Relaxed structures from a DFT study of Hf on Zr's site in free-standing monolayer 1T-ZrS2

They can include metastable forms and reference structures, such as a clean host or a free molecule. Learned potentials proposed many of the starting structures, and made any amorphous part.

A slab (HfS72Zr35, charge -2, net moment 2 μB), relaxed in r2SCAN+rVV10:
108
Lattice="22.0701 0 0 -11.035 19.1132 0 0 0 19" pbc="T T F"
S 14.718 4.25 8.049
S 11.038 10.622 8.05
S 1.822 1.053 8.062
S 5.515 1.062 8.054
S 9.196 1.063 8.056
S 12.878 1.063 8.053
S 16.559 1.062 8.055
S 20.253 1.053 8.061
S 0.003 4.249 8.052
S 3.676 4.247 8.053
S 7.359 4.25 8.05
S 18.398 4.248 8.051
S 11.038 4.25 8.052
S -1.836 7.434 8.057
S 1.84 7.434 8.054
S 5.518 7.435 8.056
S 9.198 7.435 8.052
S 12.877 7.436 8.056
S 16.556 7.435 8.052
S -3.675 10.622 8.052
S 0.002 10.621 8.053
S 3.681 10.622 8.052
S 7.359 10.623 8.053
S 14.715 10.623 8.052
S -5.516 13.807 8.058
S -1.837 13.806 8.054
S 1.842 13.806 8.058
S 5.521 13.807 8.054
S 9.199 13.812 8.056
S 12.876 13.811 8.053
S -7.356 16.993 8.052
S -3.677 16.993 8.054
S 0.003 16.992 8.052
S 3.682 16.993 8.054
S 7.361 16.993 8.052
S 11.037 17.014 8.06
Hf 0.004 0.001 9.5
Zr 3.676 0.002 9.502
Zr 7.357 0.002 9.502
Zr 11.036 0.002 9.499
Zr 14.715 0.001 9.501
Zr 18.396 0.005 9.497
Zr -1.839 3.183 9.501
Zr 1.834 3.185 9.501
Zr 5.514 3.187 9.5
Zr 9.196 3.188 9.499
Zr 12.874 3.187 9.5
Zr 16.552 3.189 9.496
Zr -3.676 6.371 9.5
Zr 0 6.372 9.502
Zr 3.679 6.373 9.498
Zr 7.358 6.372 9.499
Zr 11.037 6.373 9.5
Zr 14.715 6.374 9.499
Zr -5.516 9.557 9.5
Zr -1.839 9.557 9.501
Zr 1.839 9.558 9.502
Zr 5.518 9.559 9.5
Zr 9.196 9.557 9.499
Zr 12.875 9.559 9.5
Zr -7.356 12.742 9.501
Zr -3.678 12.743 9.502
Zr 0 12.743 9.501
Zr 3.679 12.744 9.502
Zr 7.359 12.746 9.499
Zr 11.034 12.745 9.497
Zr -9.194 15.929 9.501
Zr -5.517 15.929 9.499
Zr -1.838 15.928 9.501
Zr 1.841 15.929 9.501
Zr 5.521 15.931 9.501
Zr 9.201 15.936 9.501
S -0.001 2.101 10.94
S 3.676 2.124 10.948
S 7.355 2.124 10.947
S 11.034 2.124 10.949
S 14.715 2.125 10.946
S 18.392 2.123 10.948
S -1.84 5.306 10.948
S 1.838 5.305 10.944
S 5.515 5.309 10.946
S 9.195 5.31 10.943
S 12.874 5.31 10.947
S 16.552 5.308 10.942
S -3.679 8.493 10.949
S 3.678 8.492 10.948
S 7.356 8.495 10.948
S 11.034 8.495 10.948
S 14.712 8.494 10.949
S -5.52 11.682 10.948
S -1.84 11.681 10.945
S 1.839 11.681 10.949
S 5.519 11.682 10.944
S 9.196 11.683 10.946
S 12.872 11.682 10.943
S -7.36 14.869 10.948
S -0.001 14.866 10.949
S 7.36 14.87 10.947
S 11.035 14.867 10.948
S -9.216 18.064 10.94
S -5.523 18.053 10.944
S -1.842 18.053 10.947
S 1.84 18.054 10.944
S 5.522 18.055 10.947
S 9.216 18.065 10.937
S -0.001 8.493 10.951
S -3.681 14.867 10.95
S 3.678 14.867 10.95

A slab (HfS72Zr35, charge +1, net moment 1 μB), relaxed in HSE06:
108
Lattice="22.0655 0 0 -11.0328 19.1093 0 0 0 19" pbc="T T F"
S 20.454 0.274 7.925
S 16.542 7.42 7.924
S -3.671 10.619 7.926
S 14.698 10.615 7.922
S 10.466 17.575 7.927
S 12.875 1.054 8.008
S 11.033 4.237 8.009
S 14.745 4.219 7.999
S -1.805 7.414 7.975
S 1.88 7.411 8.019
S 9.184 7.439 8.014
S 12.87 7.432 7.981
S 0.03 10.618 7.958
S 3.692 10.61 8.023
S 7.35 10.624 8.018
S 11.024 10.66 8.003
S -5.513 13.836 7.972
S -1.821 13.823 7.956
S 1.85 13.805 8.011
S -3.675 17.031 8.011
S 0.002 17 8.014
S 3.669 16.967 8.045
S 16.615 1.01 8.066
S 5.477 1.058 8.128
S 9.178 1.065 8.053
S 3.655 4.216 8.13
S 7.332 4.235 8.076
S 18.508 4.191 8.083
S 5.511 7.419 8.062
S 5.496 13.801 8.051
S 9.18 13.886 8.071
S 12.884 13.927 8.078
S 7.246 16.924 8.131
S -0.039 4.181 8.171
S -7.425 16.987 8.164
S 1.778 1.025 8.289
Zr 12.879 3.19 9.442
Zr 16.556 3.175 9.449
Zr 11.037 6.373 9.424
Zr 14.698 6.363 9.415
Zr 18.339 6.443 9.356
Zr 0.065 6.453 9.43
Zr 12.86 9.548 9.417
Zr -5.511 9.558 9.365
Zr -1.832 9.572 9.356
Zr 1.849 9.583 9.44
Zr 9.202 9.561 9.45
Zr -3.659 12.736 9.355
Zr -0.009 12.734 9.404
Zr 14.75 12.66 9.356
Zr -5.41 15.938 9.425
Zr -1.809 15.918 9.433
Zr 3.627 19.104 9.442
Zr 7.376 0.019 9.529
Zr 11.022 0.005 9.467
Zr 9.212 3.197 9.478
Zr 3.704 6.378 9.536
Zr 7.375 6.38 9.483
Zr 5.516 9.543 9.479
Zr 3.653 12.722 9.464
Zr 7.326 12.7 9.452
Zr 11.029 12.753 9.451
Zr 1.811 15.911 9.457
Zr 5.43 15.874 9.541
Zr 3.713 0.018 9.606
Zr 1.872 3.205 9.606
Zr 5.54 3.198 9.559
Zr 9.049 15.897 9.6
Zr 7.254 19 9.601
Zr -8.942 15.786 9.748
Zr -1.833 3.471 9.761
Hf 0.042 0.025 9.889
S 16.563 5.327 10.832
S -3.683 8.51 10.814
S 14.728 8.502 10.814
S -5.503 11.664 10.812
S -1.859 11.666 10.815
S 12.896 11.682 10.834
S 11.056 2.13 10.89
S 14.728 2.125 10.879
S 18.435 2.082 10.874
S 9.222 5.322 10.895
S 12.889 5.317 10.864
S -0.026 8.521 10.856
S 3.667 8.522 10.919
S 7.374 8.509 10.899
S 11.051 8.503 10.868
S 1.802 11.667 10.886
S 5.512 11.676 10.903
S 9.207 11.695 10.885
S -3.665 14.827 10.851
S -0.028 14.839 10.883
S 3.594 14.818 10.937
S 11.024 14.93 10.869
S -1.817 18.025 10.91
S 1.833 18.046 10.894
S 3.7 2.135 11.033
S 7.388 2.128 10.956
S 5.539 5.331 10.96
S 1.822 5.366 10.959
S -1.862 5.487 11.004
S -7.213 14.755 10.998
S 7.29 14.824 10.977
S -5.472 18.003 10.955
S 5.444 18.014 10.973
S -0.06 2.178 11.075
S -9.177 17.964 11.071
S 9.124 18.013 11.078

A slab (HfS72Zr35, net moment 2 μB), relaxed in HSE06:
108
Lattice="22.0655 0 0 -11.0328 19.1093 0 0 0 19" pbc="T T F"
S 20.447 0.263 7.931
S 16.531 7.411 7.916
S -3.666 10.621 7.933
S 14.684 10.606 7.908
S 10.458 17.563 7.934
S 12.876 1.053 8.028
S 11.029 4.231 8.024
S 14.739 4.214 8.004
S -1.813 7.428 7.992
S 1.873 7.413 8.038
S 9.178 7.434 8.022
S 12.861 7.423 7.973
S 0.027 10.62 7.978
S 3.691 10.611 8.034
S 7.348 10.623 8.025
S 11.017 10.653 7.995
S -5.505 13.824 7.977
S -1.82 13.822 7.973
S 1.853 13.809 8.024
S -3.673 17.028 8.028
S 0.004 17.002 8.031
S 16.62 1.008 8.087
S 5.477 1.056 8.143
S 9.176 1.062 8.073
S 3.65 4.217 8.146
S 7.326 4.23 8.092
S 18.491 4.207 8.086
S 5.505 7.415 8.074
S 5.498 13.805 8.066
S 9.178 13.889 8.08
S 12.885 13.905 8.065
S 3.673 16.97 8.067
S -0.042 4.199 8.182
S 7.249 16.923 8.157
S -7.415 16.98 8.164
S 1.777 1.029 8.292
Zr 11.046 6.377 9.435
Zr 14.716 6.384 9.404
Zr -3.74 6.486 9.4
Zr -5.511 9.558 9.378
Zr -1.853 9.576 9.393
Zr 12.887 9.552 9.398
Zr -7.287 12.63 9.384
Zr -3.667 12.718 9.388
Zr -0.014 12.732 9.417
Zr 11.056 12.746 9.44
Zr -5.412 15.91 9.438
Zr -1.814 15.911 9.447
Zr 11.022 0.006 9.486
Zr 14.667 0.005 9.465
Zr 9.211 3.196 9.494
Zr 12.888 3.2 9.461
Zr 16.568 3.202 9.452
Zr 7.373 6.378 9.494
Zr 0.041 6.47 9.456
Zr 5.516 9.542 9.487
Zr 1.839 9.584 9.454
Zr 9.215 9.56 9.457
Zr 3.655 12.723 9.474
Zr 7.337 12.698 9.461
Zr 1.813 15.914 9.473
Zr 3.706 0.001 9.615
Zr 7.368 0.009 9.55
Zr 1.855 3.21 9.619
Zr 5.528 3.192 9.578
Zr 3.692 6.377 9.556
Zr 5.435 15.877 9.564
Zr 9.058 15.889 9.622
Zr 7.26 19.006 9.623
Zr -8.929 15.751 9.731
Zr -1.857 3.506 9.76
Hf 0.047 0.027 9.886
S 14.719 8.501 10.83
S -1.845 11.678 10.847
S 12.895 11.669 10.846
S 11.054 2.132 10.908
S 14.731 2.133 10.893
S 18.436 2.093 10.889
S 9.219 5.323 10.907
S 12.889 5.324 10.87
S 16.55 5.334 10.858
S -3.67 8.534 10.862
S -0.015 8.531 10.886
S 3.672 8.523 10.932
S 7.375 8.508 10.906
S 11.055 8.503 10.866
S -5.482 11.671 10.854
S 1.809 11.671 10.901
S 5.516 11.674 10.912
S 9.215 11.691 10.886
S -3.657 14.833 10.875
S -0.023 14.843 10.898
S 11.036 14.915 10.878
S -1.817 18.027 10.928
S 1.835 18.049 10.913
S 3.691 2.13 11.043
S 7.384 2.128 10.972
S 5.537 5.33 10.974
S 1.822 5.366 10.978
S -1.855 5.501 11.038
S -7.204 14.757 11.015
S 3.596 14.816 10.954
S 7.295 14.817 10.997
S -5.476 18 10.968
S 5.45 18.017 10.998
S -0.075 2.178 11.072
S -9.182 17.95 11.063
S 9.137 18.013 11.092

A slab (HfS72Zr35, charge +2), relaxed in rev-vdW-DF2:
108
Lattice="21.9866 0 0 -10.9933 19.041 0 0 0 19" pbc="T T F"
S -3.676 10.572 7.828
S -1.801 7.359 7.893
S 16.463 7.373 7.884
S 0.039 10.574 7.864
S 14.617 10.571 7.884
S -5.519 13.802 7.894
S -1.816 13.788 7.866
S 1.862 13.769 7.938
S 20.384 0.304 7.998
S 12.838 1.059 8.013
S 10.993 4.219 8.033
S 14.69 4.19 8.01
S 1.891 7.361 7.97
S 9.151 7.409 8.031
S 12.812 7.397 7.98
S 3.696 10.569 7.964
S 7.336 10.587 8.009
S 10.975 10.625 8.008
S 5.495 13.773 8.034
S 3.682 16.915 8.036
S -3.672 16.998 7.974
S 0.008 16.958 7.967
S 10.454 17.503 7.996
S 16.585 1.002 8.093
S 5.448 1.062 8.147
S 9.142 1.073 8.054
S 18.443 4.134 8.077
S 3.645 4.186 8.144
S 7.304 4.216 8.095
S 5.5 7.379 8.05
S 9.16 13.861 8.09
S 12.802 13.904 8.075
S -0.036 4.123 8.161
S -7.438 16.95 8.161
S 7.239 16.874 8.171
S 1.76 1.014 8.329
Zr 18.277 6.402 9.304
Zr -5.492 9.524 9.31
Zr -1.823 9.534 9.264
Zr 14.683 12.628 9.304
Zr -3.649 12.695 9.266
Zr -0.006 12.691 9.316
Zr 14.643 6.337 9.427
Zr 0.065 6.418 9.376
Zr 1.848 9.548 9.375
Zr 12.809 9.512 9.427
Zr 3.649 12.685 9.424
Zr -5.403 15.889 9.379
Zr -1.801 15.867 9.379
Zr 1.817 15.858 9.426
Zr 7.344 0.021 9.547
Zr 10.983 0.005 9.47
Zr 9.178 3.184 9.514
Zr 12.836 3.174 9.479
Zr 16.496 3.162 9.49
Zr 3.69 6.349 9.544
Zr 10.994 6.347 9.455
Zr 7.346 6.356 9.512
Zr 5.496 9.508 9.465
Zr 9.166 9.529 9.476
Zr 7.299 12.661 9.45
Zr 10.986 12.704 9.488
Zr 3.622 19.031 9.454
Zr 1.867 3.19 9.646
Zr 5.519 3.186 9.601
Zr 5.433 15.83 9.584
Zr 3.697 0.022 9.65
Zr 9.037 15.843 9.67
Zr 7.246 18.946 9.673
Zr -1.822 3.433 9.782
Zr -8.932 15.747 9.778
Hf 0.046 0.028 9.982
S -1.852 11.624 10.739
S -3.654 8.487 10.756
S -0.037 8.499 10.802
S 14.701 8.487 10.819
S -5.471 11.632 10.756
S 1.777 11.623 10.83
S -3.652 14.758 10.804
S -0.038 14.767 10.832
S 11.021 2.107 10.936
S 14.676 2.109 10.925
S 9.191 5.307 10.949
S 12.853 5.303 10.904
S 16.526 5.33 10.851
S 3.635 8.511 10.906
S 7.334 8.491 10.933
S 11.018 8.48 10.903
S 5.478 11.641 10.905
S 12.878 11.647 10.85
S 9.164 11.655 10.922
S 3.559 14.747 10.94
S -1.804 17.933 10.911
S 1.829 17.963 10.908
S 7.366 2.11 11.004
S 18.363 2.09 10.955
S 5.51 5.324 11.002
S 1.799 5.375 10.974
S -1.854 5.484 10.987
S -7.173 14.693 10.986
S 7.256 14.755 11.026
S 10.991 14.857 10.952
S -5.438 17.911 10.978
S 5.414 17.945 11.029
S 3.691 2.132 11.097
S -0.051 2.187 11.151
S -9.127 17.903 11.151
S 9.105 17.949 11.172

A slab (HfS72Zr35), relaxed in rev-vdW-DF2:
108
Lattice="21.9866 0 0 -10.9933 19.041 0 0 0 19" pbc="T T F"
S 9.159 1.057 8.047
S 12.826 1.057 8.045
S 16.495 1.056 8.046
S 7.327 4.231 8.047
S 10.993 4.231 8.045
S 14.659 4.231 8.044
S 18.328 4.228 8.048
S -1.831 7.403 8.048
S 1.831 7.403 8.049
S 5.495 7.404 8.047
S 9.16 7.405 8.045
S 12.826 7.405 8.045
S 16.492 7.405 8.046
S -3.664 10.579 8.046
S 0 10.577 8.046
S 3.664 10.578 8.045
S 7.329 10.579 8.045
S 10.994 10.58 8.045
S 14.658 10.581 8.046
S -5.497 13.753 8.048
S -1.833 13.752 8.046
S 1.832 13.752 8.044
S 5.497 13.753 8.045
S 9.162 13.758 8.047
S 12.825 13.758 8.048
S -3.666 16.926 8.048
S -0.001 16.925 8.045
S 3.666 16.926 8.045
S 7.332 16.926 8.048
S 1.816 1.049 8.056
S 20.172 1.049 8.055
S 5.492 1.056 8.05
S 0.001 4.229 8.052
S 3.66 4.228 8.05
S -7.33 16.927 8.052
S 10.993 16.945 8.055
Zr 3.659 0 9.505
Zr 7.328 0 9.502
Zr 10.993 0 9.497
Zr 14.66 0.001 9.498
Zr 18.327 0.002 9.5
Zr -1.829 3.167 9.505
Zr 1.827 3.169 9.504
Zr 5.493 3.172 9.5
Zr 9.16 3.173 9.497
Zr 12.826 3.173 9.497
Zr 16.491 3.174 9.496
Zr -3.663 6.345 9.498
Zr 0.001 6.345 9.503
Zr 3.664 6.345 9.502
Zr 7.328 6.346 9.498
Zr 10.994 6.347 9.496
Zr 14.658 6.347 9.496
Zr -5.496 9.52 9.497
Zr -1.833 9.52 9.499
Zr 1.832 9.52 9.498
Zr 5.496 9.52 9.498
Zr 9.161 9.52 9.497
Zr 12.826 9.522 9.497
Zr -7.329 12.696 9.5
Zr -3.665 12.695 9.499
Zr 0 12.694 9.496
Zr 3.665 12.694 9.496
Zr 7.33 12.695 9.496
Zr 10.992 12.696 9.497
Zr -9.164 15.87 9.503
Zr -5.499 15.87 9.501
Zr -1.833 15.867 9.499
Zr 1.832 15.868 9.497
Zr 5.498 15.869 9.497
Zr 9.161 15.873 9.504
Hf -10.992 19.038 9.506
S 10.994 2.116 10.949
S 14.659 2.116 10.949
S 9.161 5.289 10.949
S 12.826 5.289 10.949
S 16.49 5.288 10.949
S -3.665 8.462 10.95
S 7.329 8.463 10.949
S 10.993 8.463 10.949
S 14.658 8.462 10.949
S -1.832 11.636 10.95
S 1.833 11.637 10.949
S 5.498 11.637 10.948
S 9.161 11.637 10.949
S 12.825 11.636 10.95
S 0.001 14.81 10.949
S 3.665 14.81 10.949
S 1.833 17.984 10.949
S 0 2.098 10.953
S 3.664 2.116 10.956
S 7.329 2.116 10.952
S 18.322 2.115 10.952
S -1.833 5.287 10.953
S 1.832 5.287 10.955
S 5.497 5.289 10.952
S 0 8.463 10.952
S 3.665 8.463 10.951
S -5.497 11.636 10.95
S -7.331 14.812 10.953
S -3.664 14.81 10.951
S 7.33 14.811 10.951
S 10.993 14.809 10.953
S -9.177 17.992 10.954
S -5.499 17.984 10.955
S -1.832 17.984 10.951
S 5.499 17.984 10.95
S 9.175 17.992 10.952
